Relaxed structures from a DFT study of atomic F adsorbed on bare NiO(100)

They can include metastable forms and reference structures, such as a clean host or a free molecule. Learned potentials proposed many of the starting structures, and made any amorphous part.

A slab (FNi48O48, net moment 1 μB), relaxed in r2SCAN+rVV10 with the first 32 atoms held:
97
Lattice="11.7369 0 0 0 11.7369 0 0 0 21" pbc="T T F"
O 1.479 1.464 5
O 4.413 1.464 5
O 7.348 1.464 5
O 10.282 1.464 5
Ni 0.016 2.931 5.016
Ni 2.951 2.931 5.016
Ni 5.885 2.931 5.016
Ni 8.819 2.931 5.016
O 1.479 4.398 5
O 4.413 4.398 5
O 7.348 4.398 5
O 10.282 4.398 5
Ni 0.016 5.865 5.016
Ni 2.951 5.865 5.016
Ni 5.885 5.865 5.016
Ni 8.819 5.865 5.016
O 1.479 7.332 5
O 4.413 7.332 5
O 7.348 7.332 5
O 10.282 7.332 5
Ni 0.016 8.799 5.016
Ni 2.951 8.799 5.016
Ni 5.885 8.799 5.016
Ni 8.819 8.799 5.016
O 1.479 10.266 5
O 4.413 10.266 5
O 7.348 10.266 5
O 10.282 10.266 5
Ni 0.016 11.733 5.016
Ni 2.951 11.733 5.016
Ni 5.885 11.733 5.016
Ni 8.819 11.733 5.016
O 0.036 0.03 7.036
O 2.909 0.027 7.029
Ni 1.468 1.464 6.978
Ni 10.269 1.464 7.033
O 0.035 2.898 7.037
O 2.909 2.901 7.029
O 8.788 2.942 7.044
O 8.788 11.723 7.044
Ni 4.41 1.464 7.056
Ni 7.334 1.464 7.056
O 5.858 2.935 7.054
Ni 1.451 4.387 7.077
Ni 4.401 4.404 7.053
Ni 7.334 4.403 7.059
Ni 10.278 4.381 7.076
O 2.926 5.858 7.061
O 5.861 5.868 7.056
O 8.809 5.861 7.06
O 11.735 5.857 7.063
Ni 1.459 7.333 7.064
Ni 4.391 7.333 7.062
Ni 7.34 7.333 7.059
Ni 10.273 7.333 7.064
O 2.926 8.808 7.061
O 5.861 8.797 7.056
O 8.809 8.804 7.06
O 11.735 8.808 7.063
Ni 1.451 10.279 7.077
Ni 4.401 10.261 7.054
Ni 7.334 10.263 7.059
Ni 10.278 10.284 7.076
O 5.858 11.73 7.054
O 1.518 1.465 8.821
O 10.159 1.465 8.995
O 4.376 1.464 9.104
O 7.293 1.464 9.104
Ni 2.919 2.94 9.079
Ni 5.847 2.933 9.102
Ni 8.774 2.93 9.093
O 1.455 4.373 9.13
O 4.379 4.395 9.102
O 7.311 4.406 9.114
O 10.26 4.379 9.122
Ni 11.716 5.841 9.113
Ni 2.901 5.863 9.109
Ni 5.846 5.868 9.102
Ni 8.793 5.859 9.108
O 1.443 7.333 9.116
O 4.38 7.333 9.115
O 7.323 7.333 9.101
O 10.259 7.333 9.116
Ni 2.901 8.804 9.109
Ni 5.846 8.797 9.102
Ni 8.793 8.807 9.108
Ni 11.716 8.826 9.113
O 1.456 10.293 9.13
O 4.379 10.271 9.102
O 7.311 10.26 9.114
O 10.259 10.287 9.123
Ni 2.919 11.726 9.079
Ni 5.847 11.733 9.102
Ni 8.774 11.736 9.093
Ni 11.71 0.121 9.294
Ni 11.711 2.807 9.291
F 0.14 1.457 10.861
